Relaxed structures from a DFT study of these cases:
- the reaction Al(HCOO)* + F* + HCOOH(g) → Al(HCOO)2* + HF(g) at a top Al atom (originally bonded to 5 F) on amorphous AlF3
- the reaction Al(HCOO)2* + F* → Al vacancy + AlF(HCOO)2(g) at a top Al atom (originally bonded to 5 F) on amorphous AlF3
- the reaction Al* + 3 F* → Al vacancy + AlF3(g) at a top Al atom (originally bonded to 5 F) on amorphous AlF3
- the reaction Al* + 3 F* + 2 HCOOH(g) → Al vacancy + AlF(HCOO)2(g) + 2 HF(g) at a top Al atom (originally bonded to 5 F) on amorphous AlF3
- a top Al atom (originally bonded to 5 F) carrying 1 HCOO (the surface has 1 F fewer) on amorphous AlF3
- a top Al atom (originally bonded to 5 F) carrying 2 HCOO (the surface has 2 F fewer) on amorphous AlF3

They can include metastable forms and reference structures, such as a clean host or a free molecule. Learned potentials proposed many of the starting structures, and made any amorphous part.

A slab (Al26C2F76H2O4), relaxed in r2SCAN+rVV10 with the first 46 atoms held:
110
Lattice="11.8 0 0 0 11.8 0 0 0 30" pbc="T T F"
F 4.232 4.825 6
F 7.532 1.779 6.13
F 10.342 5.325 6.443
F 2.016 9.974 6.829
F 7.903 9.888 6.899
Al 4.697 4.267 7.444
F 6.122 3.341 7.53
Al 11.364 5.458 7.707
F 3.71 11.646 7.723
Al 7.35 1.844 7.753
F 1.009 4.67 7.779
F 11.747 7.155 7.963
F 8.115 0.281 8.149
F 3.412 3.431 8.271
Al 2.283 10.611 8.316
F 5.844 1.202 8.478
F 8.47 3.032 8.482
Al 7.776 10.323 8.475
F 5.192 5.487 8.572
F 8.336 5.902 8.649
F 10.634 9.55 8.709
F 6.002 10.549 8.81
F 1.229 0.101 8.916
F 10.462 4.67 9.047
F 7.917 8.578 9.028
F 1.334 9.37 9.172
Al 4.735 11.797 9.189
F 10.519 0.716 9.45
Al 11.653 8.364 9.37
F 3.644 1.397 9.634
Al 8.75 4.389 9.651
F 3.485 10.546 9.693
F 10.215 7.314 9.765
F 1.349 2.265 10.023
F 6.98 4.283 10.031
F 1.316 7.132 9.981
Al 8.42 7.184 9.966
Al 3.026 3.008 10.056
Al 0.193 0.911 10.197
F 8.186 10.702 10.195
F 4.612 3.821 10.345
F 2.213 4.594 10.252
F 6.625 6.798 10.317
F 7.722 1.379 10.414
Al 5.566 5.362 10.387
F 4.015 6.357 10.532
F 5.311 0.184 10.882
F 8.83 5.691 10.906
F 9.282 3.335 11.009
Al 2.29 6.214 11.126
F 11.495 8.992 11.094
F 0.58 11.401 11.319
Al 8.43 0.198 11.373
F 8.592 8.217 11.443
F 11.223 1.876 11.51
F 3.246 2.482 11.799
F 9.95 11.122 11.778
F 0.722 5.865 11.922
F 5.244 9.763 12.053
F 5.883 5.063 12.156
F 2.477 7.539 12.328
F 3.068 5.125 12.431
Al 11.436 10.202 12.393
F 7.099 11.568 12.48
F 8.978 1.371 12.603
Al 10.054 2.771 12.565
F 11.035 4.221 12.568
Al 5.276 11.477 12.601
F 3.426 11.694 12.572
F 5.334 7.328 12.658
F 10.219 6.799 12.771
F 1.372 1.715 13.038
F 7.727 6.593 13.094
F 1.131 9.479 13.068
Al 8.886 7.967 13.209
Al 3.163 1.545 13.328
F 10.173 9.255 13.286
F 4.981 1.306 13.429
Al 11.532 5.731 13.395
F 7.359 9.011 13.447
Al 5.52 8.842 13.606
F 8.936 3.582 13.746
Al 6.133 6.032 13.675
F 11.629 11.415 13.759
F 10.979 2.11 14
F 0.494 7.189 14.048
Al 2.043 8.198 14.035
F 3.771 8.824 13.995
Al 2.948 4.933 14.124
F 1.179 4.734 14.192
F 5.486 10.59 14.194
F 3.198 3.173 14.26
F 4.695 5.184 14.392
Al 0.541 1.039 14.493
F 7.126 4.961 14.675
F 10.425 5.335 14.714
F 2.767 6.567 14.714
F 2.405 0.766 14.774
F 5.95 7.499 14.837
O 9.035 7.787 15.034
Al 8.833 4.511 15.3
F 1.731 8.894 15.516
F 0.211 1.063 16.104
C 8.852 7.237 16.145
O 7.925 3.162 16.344
O 10.048 3.515 16.428
O 8.679 6.013 16.369
C 9.055 2.848 16.827
H 8.85 7.892 17.023
H 9.164 2.038 17.551

A slab (Al26C2F76H2O4), relaxed in r2SCAN+rVV10 with the first 46 atoms held:
110
Lattice="11.8 0 0 0 11.8 0 0 0 30" pbc="T T F"
F 4.232 4.825 6
F 7.532 1.779 6.13
F 10.342 5.325 6.443
F 2.016 9.974 6.829
F 7.903 9.888 6.899
Al 4.697 4.267 7.444
F 6.122 3.341 7.53
Al 11.364 5.458 7.707
F 3.71 11.646 7.723
Al 7.35 1.844 7.753
F 1.009 4.67 7.779
F 11.747 7.155 7.963
F 8.115 0.281 8.149
F 3.412 3.431 8.271
Al 2.283 10.611 8.316
F 5.844 1.202 8.478
F 8.47 3.032 8.482
Al 7.776 10.323 8.475
F 5.192 5.487 8.572
F 8.336 5.902 8.649
F 10.634 9.55 8.709
F 6.002 10.549 8.81
F 1.229 0.101 8.916
F 10.462 4.67 9.047
F 7.917 8.578 9.028
F 1.334 9.37 9.172
Al 4.735 11.797 9.189
F 10.519 0.716 9.45
Al 11.653 8.364 9.37
F 3.644 1.397 9.634
Al 8.75 4.389 9.651
F 3.485 10.546 9.693
F 10.215 7.314 9.765
F 1.349 2.265 10.023
F 6.98 4.283 10.031
F 1.316 7.132 9.981
Al 8.42 7.184 9.966
Al 3.026 3.008 10.056
Al 0.193 0.911 10.197
F 8.186 10.702 10.195
F 4.612 3.821 10.345
F 2.213 4.594 10.252
F 6.625 6.798 10.317
F 7.722 1.379 10.414
Al 5.566 5.362 10.387
F 4.015 6.357 10.532
F 5.309 0.177 10.884
F 8.826 5.687 10.913
F 9.318 3.319 10.951
Al 2.287 6.215 11.128
F 11.504 8.999 11.091
F 0.593 11.404 11.323
Al 8.422 0.2 11.382
F 11.232 1.864 11.513
F 8.58 8.167 11.476
F 3.243 2.479 11.799
F 9.955 11.132 11.775
F 0.721 5.887 11.937
F 5.233 9.754 12.063
F 5.895 5.065 12.164
F 2.474 7.539 12.336
F 3.062 5.121 12.433
Al 11.441 10.218 12.39
Al 10.045 2.784 12.522
F 11.075 4.21 12.532
F 7.097 11.553 12.48
F 8.974 1.393 12.578
Al 5.276 11.474 12.611
F 3.416 11.69 12.562
F 5.364 7.318 12.666
F 10.19 6.737 12.873
F 1.356 1.782 13.05
F 1.113 9.472 13.091
Al 8.89 7.977 13.238
Al 3.152 1.535 13.327
F 7.765 6.538 13.254
F 10.184 9.249 13.251
F 4.966 1.297 13.434
Al 11.55 5.688 13.418
F 7.345 8.984 13.448
F 8.887 3.759 13.522
Al 5.511 8.836 13.618
Al 6.109 6.009 13.703
F 11.626 11.449 13.757
F 10.925 2.159 13.993
Al 2.031 8.184 14.047
F 3.766 8.795 14.008
Al 2.939 4.914 14.125
F 0.482 7.16 14.076
F 1.178 4.699 14.193
F 5.475 10.577 14.2
F 3.203 3.161 14.269
F 4.669 5.181 14.399
Al 0.509 1.093 14.479
F 2.371 0.743 14.747
F 7.014 4.816 14.708
F 2.745 6.545 14.719
F 10.498 5.173 14.785
F 5.934 7.473 14.857
Al 8.774 4.594 15.103
O 9.088 7.959 15.066
O 8.051 1.562 15.34
F 1.725 8.873 15.531
F 0.222 1.236 16.09
C 8.853 7.302 16.104
C 8.687 2.08 16.227
O 8.615 6.072 16.172
O 8.982 3.365 16.306
H 8.86 7.853 17.05
H 9.091 1.518 17.083

A slab (Al26C2F76H2O4), relaxed in r2SCAN+rVV10 with the first 46 atoms held:
110
Lattice="11.8 0 0 0 11.8 0 0 0 30" pbc="T T F"
F 4.232 4.825 6
F 7.532 1.779 6.13
F 10.342 5.325 6.443
F 2.016 9.974 6.829
F 7.903 9.888 6.899
Al 4.697 4.267 7.444
F 6.122 3.341 7.53
Al 11.364 5.458 7.707
F 3.71 11.646 7.723
Al 7.35 1.844 7.753
F 1.009 4.67 7.779
F 11.747 7.155 7.963
F 8.115 0.281 8.149
F 3.412 3.431 8.271
Al 2.283 10.611 8.316
F 5.844 1.202 8.478
F 8.47 3.032 8.482
Al 7.776 10.323 8.475
F 5.192 5.487 8.572
F 8.336 5.902 8.649
F 10.634 9.55 8.709
F 6.002 10.549 8.81
F 1.229 0.101 8.916
F 10.462 4.67 9.047
F 7.917 8.578 9.028
F 1.334 9.37 9.172
Al 4.735 11.797 9.189
F 10.519 0.716 9.45
Al 11.653 8.364 9.37
F 3.644 1.397 9.634
Al 8.75 4.389 9.651
F 3.485 10.546 9.693
F 10.215 7.314 9.765
F 1.349 2.265 10.023
F 6.98 4.283 10.031
F 1.316 7.132 9.981
Al 8.42 7.184 9.966
Al 3.026 3.008 10.056
Al 0.193 0.911 10.197
F 8.186 10.702 10.195
F 4.612 3.821 10.345
F 2.213 4.594 10.252
F 6.625 6.798 10.317
F 7.722 1.379 10.414
Al 5.566 5.362 10.387
F 4.015 6.357 10.532
F 5.33 0.182 10.87
F 8.832 5.692 10.906
F 9.275 3.348 11.027
Al 2.291 6.213 11.124
F 11.494 8.998 11.1
F 0.563 11.414 11.341
Al 8.43 0.196 11.375
F 11.214 1.894 11.508
F 8.612 8.162 11.483
F 3.261 2.483 11.791
F 9.939 11.109 11.822
F 0.726 5.842 11.931
F 5.261 9.758 12.044
F 5.834 5.067 12.136
F 2.487 7.545 12.312
F 3.095 5.128 12.413
Al 11.435 10.196 12.419
F 7.109 11.552 12.478
F 3.444 11.698 12.529
F 8.96 1.377 12.601
Al 10.03 2.776 12.584
F 11.003 4.23 12.647
F 5.343 7.343 12.633
Al 5.289 11.47 12.589
F 10.185 6.685 12.922
F 1.392 1.775 13.042
F 1.155 9.505 13.057
F 7.713 6.541 13.163
Al 3.195 1.541 13.314
Al 8.885 7.915 13.258
F 10.194 9.201 13.305
F 5.006 1.293 13.413
Al 11.596 5.717 13.449
F 7.371 8.987 13.459
Al 6.087 6.028 13.642
Al 5.535 8.843 13.604
F 8.916 3.566 13.81
F 11.654 11.42 13.813
F 10.96 2.081 13.987
F 0.519 7.231 13.991
Al 2.061 8.21 14.022
F 3.786 8.812 13.99
F 1.253 4.651 14.133
Al 2.977 4.92 14.103
F 3.269 3.157 14.25
F 5.492 10.584 14.185
F 4.651 5.256 14.416
Al 0.581 1.075 14.474
F 6.88 4.702 14.474
F 2.431 0.698 14.712
F 2.716 6.554 14.703
F 5.942 7.479 14.826
O 10.812 5.286 15.025
O 9.003 7.757 15.09
Al 8.288 4.125 15.42
F 1.743 8.907 15.502
C 10.906 4.363 15.889
F 0.414 1.455 16.068
O 8.363 5.845 16.087
C 8.675 7.059 16.078
F 7.409 3.003 16.251
O 9.905 3.734 16.275
H 0.077 4.11 16.326
H 8.666 7.57 17.048

A slab (Al26C2F76H2O4), relaxed in r2SCAN+rVV10 with the first 46 atoms held:
110
Lattice="11.8 0 0 0 11.8 0 0 0 30" pbc="T T F"
F 4.232 4.825 6
F 7.532 1.779 6.13
F 10.342 5.325 6.443
F 2.016 9.974 6.829
F 7.903 9.888 6.899
Al 4.697 4.267 7.444
F 6.122 3.341 7.53
Al 11.364 5.458 7.707
F 3.71 11.646 7.723
Al 7.35 1.844 7.753
F 1.009 4.67 7.779
F 11.747 7.155 7.963
F 8.115 0.281 8.149
F 3.412 3.431 8.271
Al 2.283 10.611 8.316
F 5.844 1.202 8.478
F 8.47 3.032 8.482
Al 7.776 10.323 8.475
F 5.192 5.487 8.572
F 8.336 5.902 8.649
F 10.634 9.55 8.709
F 6.002 10.549 8.81
F 1.229 0.101 8.916
F 10.462 4.67 9.047
F 7.917 8.578 9.028
F 1.334 9.37 9.172
Al 4.735 11.797 9.189
F 10.519 0.716 9.45
Al 11.653 8.364 9.37
F 3.644 1.397 9.634
Al 8.75 4.389 9.651
F 3.485 10.546 9.693
F 10.215 7.314 9.765
F 1.349 2.265 10.023
F 6.98 4.283 10.031
F 1.316 7.132 9.981
Al 8.42 7.184 9.966
Al 3.026 3.008 10.056
Al 0.193 0.911 10.197
F 8.186 10.702 10.195
F 4.612 3.821 10.345
F 2.213 4.594 10.252
F 6.625 6.798 10.317
F 7.722 1.379 10.414
Al 5.566 5.362 10.387
F 4.015 6.357 10.532
F 5.328 0.207 10.87
F 8.839 5.693 10.897
F 9.278 3.346 11.027
Al 2.285 6.213 11.131
F 11.486 8.977 11.106
F 0.547 11.399 11.325
Al 8.443 0.19 11.359
F 8.629 8.258 11.412
F 11.233 1.908 11.498
F 3.253 2.495 11.798
F 9.931 11.058 11.795
F 0.724 5.848 11.943
F 5.289 9.797 12.033
F 5.86 5.083 12.173
F 2.474 7.55 12.312
F 3.079 5.132 12.437
Al 11.419 10.179 12.411
F 7.115 11.593 12.48
F 9.032 1.322 12.586
Al 10.05 2.772 12.575
F 5.286 7.373 12.643
Al 5.298 11.508 12.587
F 3.457 11.712 12.561
F 11.012 4.236 12.661
F 10.207 6.769 12.771
F 7.649 6.64 12.914
F 1.397 1.674 13.018
F 1.136 9.496 13.052
Al 8.863 7.942 13.163
Al 3.185 1.559 13.322
F 10.164 9.204 13.35
F 5.005 1.338 13.419
Al 11.542 5.754 13.44
F 7.392 9.023 13.464
Al 5.511 8.891 13.593
Al 6.12 6.119 13.671
F 11.625 11.394 13.781
O 8.913 3.516 13.85
F 3.751 8.911 13.935
F 11.03 2.083 13.986
F 0.515 7.227 14.03
Al 2.06 8.228 14.019
Al 2.978 4.957 14.132
F 1.206 4.769 14.23
F 5.502 10.632 14.181
F 3.21 3.187 14.255
F 4.739 5.186 14.404
Al 0.583 1.011 14.487
F 2.816 6.607 14.687
F 2.445 0.765 14.769
F 7.227 5.39 14.844
F 10.494 5.462 14.848
F 5.889 7.601 14.816
F 8.91 7.392 14.895
C 8.854 3.133 15.056
H 8.84 2.062 15.285
F 1.754 8.927 15.499
Al 8.865 5.761 15.732
O 8.813 3.922 16.028
F 0.263 1.121 16.096
O 7.77 6.337 17.214
O 9.925 6.248 17.264
C 8.843 6.505 17.863
H 8.833 6.857 18.898
